Relaxed structures from a DFT study of Ti in place of Zr at the 180° domain wall on (010) in polar orthorhombic (Pca21) ZrO2

They can include metastable forms and reference structures, such as a clean host or a free molecule. Learned potentials proposed many of the starting structures, and made any amorphous part.

The defect with the wall at one place (O112TiZr55), relaxed in r2SCAN+rVV10:
168
Lattice="5.0826 5.2714 0 -5.0826 5.2714 0 0.0007 0.0002 35.3542" pbc="T T T"
O -1.229 1.377 0.216
O -3.77 6.532 0.216
O 1.312 6.532 0.216
O -1.229 6.648 0.216
Zr 0.072 2.812 1.16
Zr -2.469 5.097 1.161
Zr 2.613 5.097 1.16
Zr 0.072 8.083 1.16
O -3.121 3.312 2.137
O 1.962 3.312 2.137
O -0.579 4.597 2.137
O -0.579 9.869 2.137
O -0.564 1.96 2.902
O -3.105 5.949 2.902
O 1.977 5.949 2.902
O -0.564 7.232 2.902
Zr 0.104 0.169 3.87
Zr 0.104 5.44 3.87
Zr -2.438 7.741 3.87
Zr 2.645 7.741 3.87
O -1.164 3.868 4.853
O -3.705 4.043 4.853
O 1.378 4.043 4.853
O -1.163 9.139 4.853
O -1.162 1.229 5.25
O -1.162 6.501 5.25
O -3.704 6.681 5.249
O 1.379 6.681 5.25
Zr 0.102 2.802 6.227
Zr -2.439 5.109 6.227
Zr 2.643 5.109 6.227
Zr 0.102 8.073 6.227
O -3.136 3.335 7.227
O 1.947 3.335 7.226
O -0.593 4.577 7.226
O -0.595 9.847 7.227
O -0.589 1.942 7.941
O -3.129 5.97 7.942
O 1.953 5.969 7.942
O -0.588 7.214 7.942
Zr 0.111 0.165 8.933
Zr 0.111 5.436 8.933
Zr -2.429 7.749 8.933
Zr 2.653 7.747 8.934
O -1.153 3.86 9.924
O -3.695 4.053 9.928
O 1.389 4.053 9.926
O -1.151 9.132 9.929
O -1.15 1.222 10.311
O -1.15 6.496 10.31
O -3.692 6.69 10.307
O 1.39 6.69 10.309
Zr 0.114 2.8 11.298
Zr -2.428 5.114 11.295
Zr 2.652 5.112 11.299
Zr 0.113 8.071 11.296
O -3.133 3.343 12.3
O 1.95 3.339 12.302
O -0.59 4.577 12.292
O -0.6 9.838 12.313
O -0.589 1.938 13.005
O -3.127 5.982 13.001
O 1.955 5.977 13.003
O -0.583 7.215 13.01
Zr 0.127 0.167 14.001
Zr 0.117 5.43 14
Zr -2.41 7.754 14.007
Zr 2.66 7.752 13.999
O -1.137 3.85 14.986
O -3.681 4.065 14.991
O 1.408 4.064 14.991
O -1.128 9.125 15.056
O -1.139 1.211 15.383
O -1.144 6.48 15.368
O -3.682 6.698 15.363
O 1.394 6.689 15.37
Zr 0.121 2.791 16.364
Zr -2.43 5.115 16.37
Zr 2.66 5.118 16.369
Zr 0.138 8.057 16.385
O -3.087 3.299 17.315
O 1.968 3.334 17.34
O -0.604 4.551 17.361
O -0.532 9.876 17.488
O 1.901 5.974 18.032
O -0.648 7.184 18.031
O -0.554 1.896 18.072
O -3.23 5.941 18.063
Ti 0.127 0.197 19.003
Zr 2.658 7.722 19.035
Zr 0.085 5.435 19.057
Zr -2.469 7.74 19.063
O -3.785 4.102 19.95
O -1.202 3.844 20.022
O 1.348 4.046 20.01
O -1.201 9.108 20.026
O 3.955 6.426 20.331
O -1.179 6.487 20.408
O -3.729 6.672 20.401
O 1.384 6.692 20.405
Zr 0.088 2.791 21.38
Zr -2.49 5.105 21.363
Zr 2.656 5.098 21.365
Zr 0.078 8.093 21.362
O -3.129 3.319 22.322
O 1.953 3.309 22.345
O -0.592 4.588 22.346
O -0.585 9.859 22.365
O -0.615 1.947 23.092
O -3.144 5.95 23.108
O 1.951 5.945 23.105
O -0.593 7.234 23.105
Zr 0.058 0.175 24.091
Zr 0.059 5.444 24.065
Zr -2.477 7.732 24.079
Zr 2.593 7.729 24.072
O 1.303 3.896 25.027
O -1.239 4.006 25.026
O 3.844 4.011 25.036
O 1.302 9.167 25.024
O -1.213 1.265 25.464
O -1.21 6.528 25.464
O -3.752 6.648 25.468
O 1.331 6.649 25.465
Zr 0.032 2.813 26.41
Zr -2.506 5.094 26.41
Zr 2.57 5.098 26.411
Zr 0.031 8.08 26.412
O -1.858 3.31 27.386
O -4.399 4.597 27.382
O 0.682 4.599 27.385
O -1.86 8.58 27.386
O 0.671 1.962 28.154
O -1.868 5.946 28.153
O 3.214 5.946 28.153
O 0.673 7.233 28.155
Zr 0.013 0.17 29.119
Zr 0.012 5.441 29.122
Zr -2.529 7.738 29.121
Zr 2.554 7.738 29.122
O 1.282 3.873 30.094
O -1.259 4.035 30.095
O 3.824 4.035 30.094
O 1.282 9.145 30.094
O -1.26 1.399 30.504
O -3.802 6.508 30.504
O 1.281 6.508 30.505
O -1.261 6.671 30.504
Zr 0.015 2.805 31.472
Zr -2.527 5.103 31.472
Zr 2.557 5.103 31.472
Zr 0.015 8.077 31.472
O -1.864 3.312 32.444
O -4.405 4.596 32.444
O 0.678 4.596 32.444
O -1.863 8.584 32.444
O 0.688 1.964 33.214
O -1.853 5.945 33.214
O 3.23 5.945 33.214
O 0.688 7.235 33.214
Zr 0.041 0.177 34.182
Zr 0.041 5.448 34.182
Zr -2.501 7.732 34.182
Zr 2.582 7.732 34.182
O -1.201 3.897 35.132
O -3.742 4.012 35.132
O 1.341 4.012 35.132
O -1.201 9.168 35.132
